Relaxed surfaces of Ta3Fe3Si5Al (Immm)

Miller indices refer to the conventional cell with roughly a = 5.1 Å, b = 7.6 Å, c = 16.4 Å. A slab's termination, or an adsorbate's site, needn't be the most stable one. Unless it was free, the lattice is the bulk crystal's, which may come from another functional.

A (121) slab (8 Al, 24 Fe, 40 Si and 24 Ta atoms, net moment 6.5 μB), relaxed in r2SCAN with the first 39 atoms held:
96
Lattice="9.3031 0 0 -3.3529 11.2392 0 0 0 28.083" pbc="T T F"
Si 7.706 3.561 11.589
Si -1.559 9.903 12.011
Si 5.118 4.099 12.086
Al 8.723 1.041 12.172
Si 2.386 6.637 12.153
Si 2.137 1.584 12.392
Ta -0.012 5.628 12.485
Ta 0.706 8.704 12.498
Ta 2.793 11.056 12.805
Fe 4.418 2.007 12.935
Fe -1.91 7.626 12.935
Ta 2.691 4.197 13.066
Ta 4.778 6.548 13.373
Ta 5.496 9.625 13.386
Si 6.7 2.429 13.479
Al 0.114 2.973 13.699
Si 3.098 8.616 13.718
Si 0.366 11.154 13.785
Si 7.042 5.35 13.86
Si 1.131 0.452 14.282
Fe 5.104 3.913 14.443
Fe 1.977 6.765 14.372
Fe -1.224 9.533 14.443
Fe 8.23 1.061 14.513
Si -0.227 7.374 14.604
Si 3.165 2.477 15.026
Si 6.489 7.912 15.101
Al 0.79 4.854 15.186
Si 3.757 10.45 15.168
Si 3.507 5.398 15.406
Ta 5.429 1.278 15.512
Ta 1.359 9.441 15.5
Ta 7.516 3.63 15.819
Fe 2.814 0.2 15.95
Fe 5.789 5.82 15.95
Ta 4.062 8.01 16.081
Ta 0.916 2.199 16.4
Ta 6.149 10.361 16.388
Si -1.232 6.242 16.494
Si 0.709 6.148 7.572
Al 3.252 6.528 7.602
Si 4.429 4.21 8.282
Fe 2.141 4.597 8.44
Fe -1.063 7.323 8.427
Fe 5.353 1.954 8.519
Si 0.967 2.711 8.963
Si 3.736 0.352 9.07
Si 6.321 6.058 9.06
Al 4.339 8.21 9.05
Si -2.564 9.121 9.239
Ta -0.624 4.887 9.517
Ta 7.944 1.947 9.603
Fe 6.097 3.82 9.838
Ta 1.419 7.317 9.834
Fe -0.304 9.448 9.823
Ta 1.318 0.419 10.124
Ta 3.386 2.753 10.328
Si 1.933 9.89 10.4
Ta 4.14 5.816 10.465
Al 4.707 10.473 10.46
Si 1.73 4.823 10.682
Si 5.644 1.481 10.832
Si -1.045 7.35 10.774
Si 5.746 7.899 11.24
Fe 0.624 2.955 11.335
Fe 3.534 8.571 11.418
Fe 3.711 0.077 11.451
Fe 6.707 5.692 11.471
Si 7.804 1.164 16.687
Al 1.478 6.882 16.707
Si 5.079 3.73 16.801
Si -0.817 9.21 16.984
Si 2.507 4.215 17.234
Fe 6.493 7.756 17.392
Fe 3.507 2.096 17.48
Fe 3.316 10.524 17.527
Fe 0.29 4.88 17.559
Si 1.109 11.144 17.633
Si 1.964 0.46 18.192
Si -0.864 3.014 18.178
Si 4.544 6.471 18.242
Ta 6.055 1.927 18.445
Ta 6.77 5.073 18.532
Al 2.091 8.675 18.52
Si 4.885 9.135 18.526
Ta -0.495 7.257 18.762
Ta 8.789 0.547 18.911
Fe 4.133 4.224 18.995
Fe -2.125 9.637 18.984
Ta 2.081 5.859 19.187
Ta 1.49 2.872 19.28
Si 6.415 7.467 19.762
Si 3.845 2.073 19.944
Si -0.156 4.9 19.979
Fe 7.932 2.863 20.37
Si 5.726 3.509 20.551

A (114) slab (8 Al, 24 Fe, 40 Si and 24 Ta atoms, net moment 0.2 μB), relaxed in r2SCAN with the first 36 atoms held:
96
Lattice="9.2306 0 0 0.9113 11.6932 0 0 0 27.0159" pbc="T T F"
Fe 2.308 8.37 11.357
Fe 6.923 8.37 11.357
Ta 4.679 4.444 11.675
Si 7.011 10.724 11.72
Si 8.863 5.058 11.91
Si 4.615 9.001 12.018
Si 1.135 1.73 12.115
Fe 3.393 1.795 12.053
Al 5.786 1.769 12.078
Ta 2.827 10.93 12.345
Si 3.234 6.487 12.447
Ta 9.231 9.54 12.582
Fe 0.926 6.842 12.818
Fe 5.541 6.842 12.818
Ta 1.852 4.143 13.053
Si 7.849 7.196 13.188
Ta 8.256 2.753 13.291
Si 9.037 0.26 13.52
Al 4.386 0.221 13.557
Fe 6.778 0.195 13.582
Si 6.467 4.682 13.617
Si 2.22 8.625 13.725
Si 4.072 2.959 13.915
Ta 6.404 9.239 13.96
Fe 4.16 5.313 14.278
Fe 8.775 5.313 14.278
Ta 1.916 1.387 14.596
Si 4.247 7.667 14.641
Si 6.099 2.001 14.83
Si 1.852 5.945 14.939
Fe 1.541 10.431 14.974
Al 3.934 10.406 14.998
Si 8.513 10.366 15.036
Ta 9.294 7.873 15.265
Si 0.47 3.431 15.367
Ta 6.467 6.483 15.502
Si 5.343 6.304 7.599
Al 0.581 6.538 7.685
Ta 4.497 8.692 7.705
Fe 2.987 6.374 7.771
Si 2.809 10.683 7.794
Si 9.386 9.083 8.085
Ta 1.612 3.892 8.317
Fe 9.763 11.474 8.381
Fe 5.03 11.592 8.417
Si 8.992 2.076 8.648
Ta 7.32 7.443 8.821
Si 3.937 4.652 8.94
Al 8.405 4.765 8.896
Si 6.512 0.259 8.963
Si 2.288 8.188 8.962
Fe 6.071 4.921 9.29
Si 6.09 9.621 9.402
Ta 4.634 2.21 9.523
Ta 1.87 0.871 9.674
Fe 3.763 9.842 9.928
Fe 8.309 9.921 9.938
Ta 4.55 7.134 10.147
Si 1.389 10.232 10.253
Ta 1.8 5.782 10.365
Al 7.132 3.161 10.467
Fe 0.296 3.271 10.649
Si 2.576 3.292 10.606
Si 9.218 7.723 10.659
Si 4.985 11.661 10.834
Ta 8.267 0.619 10.991
Si 6.863 6.031 11.047
Fe 2.768 3.777 15.692
Fe 7.397 3.81 15.789
Ta 8.312 1.099 16.021
Si 5.089 4.134 16.003
Ta 6.451 11.386 16.235
Si 7.19 8.848 16.387
Si 3.618 1.471 16.535
Fe 4.943 8.837 16.53
Al 2.524 8.857 16.594
Si 8.695 5.533 16.814
Ta 3.685 6.165 16.895
Si 2.204 11.537 16.896
Fe 5.922 2.202 17.1
Fe 1.374 2.342 17.264
Ta 9.207 10.04 17.494
Si 1.624 4.678 17.558
Si 4.34 10.698 17.766
Si 8.148 2.856 17.999
Al 1.181 7.253 18.022
Fe 8.019 7.411 18.008
Ta 6.402 4.845 18.072
Si 5.687 7.338 18.113
Ta 3.815 3.404 18.156
Si 6.93 0.423 18.484
Fe 9.219 0.722 18.596
Ta 6.616 9.821 18.62
Fe 4.618 0.775 18.792
Si 2.318 1.12 18.999
Si 5.964 2.668 19.459

A (110) slab (12 Al, 36 Fe, 60 Si and 36 Ta atoms, net moment 9 μB), relaxed in r2SCAN:
144
Lattice="9.2306 0 0 0 16.1552 0 0 0 27.5823" pbc="T T F"
Si 4.04 3.485 7.458
Fe 6.402 3.946 7.519
Fe 1.787 4.132 7.519
Si 8.655 4.593 7.458
Si 0.468 2.189 8.121
Si 5.083 5.889 8.121
Al 7.912 0.021 8.193
Al 3.296 8.057 8.193
Si 4.941 10.17 8.152
Si 0.326 14.062 8.152
Si 7.958 8.088 8.273
Si 3.342 16.145 8.273
Fe 1.04 0.028 8.609
Ta 5.44 1.553 8.577
Ta 0.825 6.524 8.577
Fe 5.655 8.05 8.609
Ta 0.841 9.484 8.625
Ta 5.457 14.749 8.625
Si 2.862 11.198 9.272
Fe 0.475 12.051 9.329
Fe 5.09 12.182 9.329
Si 7.477 13.035 9.272
Si 7.418 3.071 9.497
Si 2.803 5.006 9.497
Ta 2.73 2.355 9.568
Fe 0.444 4.043 9.62
Fe 5.059 4.035 9.62
Ta 7.345 5.722 9.568
Ta 7.309 10.4 9.583
Ta 2.694 13.833 9.583
Fe 4.283 0.032 10.54
Fe 8.899 8.045 10.54
Si 2.025 0.012 10.629
Al 6.767 0.047 10.578
Al 2.151 8.03 10.578
Si 6.64 8.066 10.629
Ta 9.155 1.577 10.77
Ta 4.54 6.5 10.77
Ta 4.521 9.633 10.761
Ta 9.137 14.599 10.761
Si 0.355 10.24 11.01
Si 4.97 13.992 11.01
Si 4.953 2.183 11.084
Si 0.338 5.895 11.084
Si 5.986 11.625 11.627
Fe 3.685 12.1 11.58
Fe 8.3 12.133 11.58
Si 1.371 12.608 11.627
Si 1.372 3.541 11.719
Fe 8.269 4.025 11.702
Fe 3.654 4.053 11.702
Si 5.987 4.537 11.719
Si 2.382 10.223 12.306
Si 6.997 14.01 12.306
Si 6.994 2.158 12.379
Si 2.378 5.92 12.379
Ta 2.816 1.562 12.632
Ta 7.431 6.516 12.632
Ta 7.454 9.639 12.583
Ta 2.839 14.593 12.583
Si 0.704 0 12.703
Al 5.298 0.006 12.742
Al 0.683 8.072 12.742
Si 5.319 8.078 12.703
Fe 7.676 0.007 12.802
Fe 3.061 8.07 12.802
Fe 2.326 12.117 13.736
Fe 6.941 12.115 13.736
Ta 9.227 2.356 13.825
Si 4.601 3.125 13.829
Fe 2.29 4.04 13.846
Fe 6.905 4.038 13.846
Si 9.217 4.953 13.829
Ta 4.612 5.721 13.825
Ta 4.619 10.434 13.757
Si 0.014 11.203 13.753
Si 4.629 13.03 13.753
Ta 0.004 13.799 13.757
Fe 6.17 8.085 14.78
Al 8.548 8.083 14.84
Fe 1.554 16.148 14.78
Al 3.932 16.149 14.84
Si 8.527 0 14.879
Si 3.912 8.077 14.879
Ta 1.8 9.639 14.95
Ta 6.415 14.593 14.95
Ta 6.391 1.562 14.999
Ta 1.776 6.516 14.999
Si 6.852 10.235 15.203
Si 2.237 13.997 15.203
Si 2.233 2.146 15.277
Si 6.849 5.932 15.277
Si 3.243 11.619 15.864
Fe 0.962 12.13 15.88
Fe 5.577 12.102 15.88
Si 7.859 12.614 15.864
Si 7.86 3.547 15.955
Fe 0.931 4.022 16.003
Fe 5.546 4.056 16.003
Si 3.245 4.53 15.955
Si 8.893 10.26 16.499
Si 4.278 13.972 16.499
Si 4.261 2.163 16.572
Si 8.876 5.915 16.572
Ta 0.094 1.556 16.821
Ta 4.709 6.522 16.821
Ta 4.691 9.655 16.812
Ta 0.076 14.578 16.812
Fe 0.332 8.11 17.043
Si 2.59 8.089 16.953
Al 7.079 8.125 17.004
Al 2.464 16.108 17.004
Fe 4.947 16.123 17.043
Si 7.205 16.144 16.953
Ta 6.537 2.322 17.999
Ta 1.922 5.755 17.999
Ta 1.886 10.433 18.014
Fe 4.172 12.12 17.963
Fe 8.787 12.112 17.963
Ta 6.501 13.8 18.014
Si 6.428 11.149 18.085
Si 1.813 13.084 18.085
Si 1.754 3.12 18.311
Fe 4.14 3.973 18.254
Fe 8.756 4.105 18.254
Si 6.369 4.957 18.311
Ta 3.774 1.406 18.957
Ta 8.389 6.671 18.957
Fe 3.575 8.105 18.973
Ta 8.406 9.631 19.005
Ta 3.791 14.602 19.005
Fe 8.191 16.127 18.973
Si 5.888 0.011 19.309
Si 1.273 8.067 19.309
Si 8.905 2.093 19.43
Si 4.289 5.985 19.43
Al 5.934 8.098 19.389
Al 1.319 16.135 19.389
Si 4.147 10.266 19.461
Si 8.763 13.966 19.461
Si 0.576 11.562 20.125
Fe 7.444 12.024 20.063
Fe 2.829 12.209 20.063
Si 5.191 12.67 20.125

A (001) slab (8 Al, 24 Fe, 40 Si and 24 Ta atoms, net moment 8.6 μB), relaxed in r2SCAN:
96
Lattice="7.7264 0 0 0 10.1009 0 0 0 31.0552" pbc="T T F"
Si 7.709 1.238 7.394
Si 0.017 8.863 7.394
Fe 1.936 0.03 7.56
Fe 5.79 10.071 7.56
Al 3.876 1.53 7.799
Al 3.851 8.571 7.799
Ta 1.563 2.454 9.071
Ta 6.162 2.468 9.086
Ta 1.564 7.633 9.086
Ta 6.163 7.647 9.071
Si 2.602 5.042 9.319
Si 5.124 5.059 9.319
Si 5.09 0.017 9.713
Si 2.636 10.084 9.713
Ta 0 0 9.861
Ta 0 5.05 9.851
Si 3.856 2.503 10.48
Si 3.871 7.598 10.48
Si 0.004 2.539 11.087
Si 7.723 7.562 11.087
Fe 1.962 3.801 11.424
Fe 5.765 3.804 11.406
Fe 1.962 6.297 11.406
Fe 5.764 6.3 11.424
Fe 1.917 1.266 11.533
Fe 5.799 1.281 11.545
Fe 1.928 8.819 11.545
Fe 5.809 8.835 11.533
Si 3.863 5.05 11.95
Si 3.863 0 12.023
Si 0 0 12.445
Si 0 5.05 12.428
Ta 3.867 2.528 13.147
Ta 3.859 7.572 13.147
Si 1.223 2.547 13.388
Si 6.508 2.549 13.389
Si 1.218 7.552 13.389
Si 6.503 7.554 13.388
Ta 2.136 0.004 13.996
Ta 2.157 5.05 13.951
Ta 5.57 5.05 13.951
Ta 5.591 10.097 13.996
Al 0.001 1.248 15.528
Si 3.866 1.228 15.528
Fe 2.022 2.543 15.528
Fe 5.707 2.544 15.528
Al 0.001 3.811 15.528
Si 3.864 3.838 15.528
Si 3.863 6.263 15.528
Al 7.725 6.29 15.528
Fe 2.019 7.557 15.528
Fe 5.704 7.557 15.528
Al -0.001 8.852 15.528
Si 3.861 8.873 15.528
Ta 2.136 0.004 17.06
Ta 2.157 5.05 17.104
Ta 5.57 5.05 17.104
Ta 5.591 10.097 17.06
Si 1.223 2.547 17.667
Si 6.508 2.549 17.666
Si 1.218 7.552 17.666
Si 6.503 7.554 17.667
Ta 3.867 2.528 17.909
Ta 3.859 7.572 17.909
Si 0 0 18.61
Si 0 5.05 18.627
Si 3.863 0 19.032
Si 3.863 5.05 19.105
Fe 1.917 1.266 19.522
Fe 5.799 1.281 19.51
Fe 1.928 8.819 19.51
Fe 5.809 8.835 19.522
Fe 1.962 3.801 19.631
Fe 5.765 3.804 19.649
Fe 1.962 6.297 19.649
Fe 5.764 6.3 19.631
Si 0.004 2.539 19.968
Si 7.723 7.562 19.968
Si 3.856 2.503 20.575
Si 3.871 7.598 20.575
Ta 0 0 21.194
Ta 0 5.05 21.204
Si 5.09 0.017 21.343
Si 2.636 10.084 21.343
Si 2.602 5.042 21.736
Si 5.124 5.059 21.736
Ta 1.563 2.454 21.984
Ta 6.162 2.468 21.969
Ta 1.564 7.633 21.969
Ta 6.163 7.647 21.984
Al 3.876 1.53 23.256
Al 3.851 8.571 23.256
Fe 1.936 0.03 23.495
Fe 5.79 10.071 23.495
Si 7.709 1.238 23.661
Si 0.017 8.863 23.661
